Relaxed crystal structures

Cd5S4Cl2 (Cm), relaxed in r2SCAN+rVV10:
{"group": "Cm", "cell": {"a": 14.146, "b": 4.234, "c": 9.642, "beta": 99.24}, "sites": [["Cd", "2a", 0, 0, 0], ["Cd", "2a", -0.0196, 0, 0.3726], ["Cd", "2a", 0.2768, 0, 0.0661], ["Cd", "2a", 0.3832, 0, 0.6593], ["Cd", "2a", 0.6527, 0, 0.7143], ["S", "2a", 0.24, 0, 0.8012], ["S", "2a", 0.5174, 0, 0.8722], ["S", "2a", 0.5213, 0, 0.5012], ["S", "2a", 0.867, 0, 0.1448], ["Cl", "2a", 0.1392, 0, 0.2104], ["Cl", "2a", 0.8074, 0, 0.5218]]}

CdSbS2Cl (Pnma), relaxed in r2SCAN+rVV10:
{"group": "Pnma", "cell": {"a": 9.592, "b": 3.91, "c": 12.406}, "sites": [["Cd", "4c", 0.0005, 0.25, 0.2308], ["Sb", "4c", 0.1861, 0.25, 0.5319], ["S", "4c", 0.259, 0.25, 0.1677], ["S", "4c", 0.9484, 0.25, 0.6108], ["Cl", "4c", 0.5719, 0.25, 0.6048]]}

BiHgS2Cl (Pnma), relaxed in r2SCAN+rVV10:
{"group": "Pnma", "cell": {"a": 8.741, "b": 4.08, "c": 13.429}, "sites": [["Hg", "4c", 0.0057, 0.25, 0.2417], ["Bi", "4c", 0.2063, 0.25, 0.5192], ["S", "4c", 0.2622, 0.25, 0.1676], ["S", "4c", 0.93, 0.25, 0.5964], ["Cl", "4c", 0.56, 0.25, 0.5984]]}

BiMgS2Cl (Pnma), relaxed in r2SCAN+rVV10:
{"group": "Pnma", "cell": {"a": 9.496, "b": 3.857, "c": 12.228}, "sites": [["Mg", "4c", -0.0064, 0.25, 0.2374], ["Bi", "4c", 0.1985, 0.25, 0.5314], ["S", "4c", 0.2493, 0.25, 0.1782], ["S", "4c", 0.9493, 0.25, 0.6175], ["Cl", "4c", 0.5635, 0.25, 0.6121]]}

CaBiS2Cl (Pnma), relaxed in r2SCAN+rVV10:
{"group": "Pnma", "cell": {"a": 10.181, "b": 4.001, "c": 12.59}, "sites": [["Ca", "4c", -0.01, 0.25, 0.2274], ["Bi", "4c", 0.1822, 0.25, 0.5287], ["S", "4c", 0.2524, 0.25, 0.1626], ["S", "4c", 0.9512, 0.25, 0.6151], ["Cl", "4c", 0.5893, 0.25, 0.6003]]}

Hg2Cd3S4Cl2 (Cm), relaxed in r2SCAN+rVV10:
{"group": "Cm", "cell": {"a": 14.554, "b": 4.204, "c": 9.868, "beta": 103.16}, "sites": [["Cd", "2a", 0, 0, 0], ["Hg", "2a", -0.0356, 0, 0.3736], ["Cd", "2a", 0.2743, 0, 0.0591], ["Cd", "2a", 0.3656, 0, 0.6509], ["Hg", "2a", 0.6377, 0, 0.7246], ["S", "2a", 0.2309, 0, 0.7956], ["S", "2a", 0.5016, 0, 0.8651], ["S", "2a", 0.5043, 0, 0.5046], ["S", "2a", 0.8697, 0, 0.131], ["Cl", "2a", 0.1477, 0, 0.1956], ["Cl", "2a", 0.7923, 0, 0.5162]]}

Hg2Cd5S6Cl2 (Imm2), relaxed in r2SCAN+rVV10:
{"group": "Imm2", "cell": {"a": 8.267, "b": 8.292, "c": 11.386}, "sites": [["Hg", "2a", 0, 0, 0.5], ["Hg", "2b", 0, 0.5, 0.8639], ["Cd", "2b", 0, 0.5, 0.4351], ["Cd", "8e", 0.2506, 0.274, 0.2085], ["Cl", "4c", 0.2615, 0, 0.0846], ["S", "4c", 0.2797, 0, 0.5636], ["S", "4d", 0, 0.2164, 0.8344], ["S", "4d", 0, 0.2375, 0.3318]]}

BiZnS2Cl (Pnma), relaxed in r2SCAN:
{"group": "Pnma", "cell": {"a": 9.093, "b": 3.877, "c": 12.319}, "sites": [["Zn", "4c", 0.0049, 0.25, 0.248], ["Bi", "4c", 0.2086, 0.25, 0.5318], ["S", "4c", 0.2545, 0.25, 0.1821], ["S", "4c", 0.9444, 0.25, 0.6147], ["Cl", "4c", 0.555, 0.25, 0.6163]]}

Hg3Cd7S8Cl4 (Cm), relaxed in r2SCAN+rVV10:
{"group": "Cm", "cell": {"a": 14.45, "b": 4.217, "c": 19.52, "beta": 101.85}, "sites": [["Cd", "2a", 0, 0, 0], ["Hg", "2a", -0.0457, 0, 0.1861], ["Cd", "2a", 0.2705, 0, 0.027], ["Cd", "2a", 0.3492, 0, 0.3251], ["Hg", "2a", 0.622, 0, 0.3627], ["S", "2a", 0.213, 0, 0.4001], ["S", "2a", 0.4821, 0, 0.433], ["S", "2a", 0.4915, 0, 0.2518], ["S", "2a", 0.8646, 0, 0.0637], ["Cl", "2a", 0.1446, 0, 0.0993], ["Cl", "2a", 0.7781, 0, 0.2581], ["Cd", "2a", -0.0284, 0, 0.4982], ["Cd", "2a", -0.0411, 0, 0.6854], ["Cd", "2a", 0.2521, 0, 0.5332], ["Cd", "2a", 0.3726, 0, 0.8258], ["Hg", "2a", 0.6401, 0, 0.8562], ["S", "2a", 0.2322, 0, 0.8945], ["S", "2a", 0.5063, 0, 0.9333], ["S", "2a", 0.5075, 0, 0.7485], ["S", "2a", 0.8455, 0, 0.57], ["Cl", "2a", 0.1175, 0, 0.5995], ["Cl", "2a", 0.7996, 0, 0.7554]]}
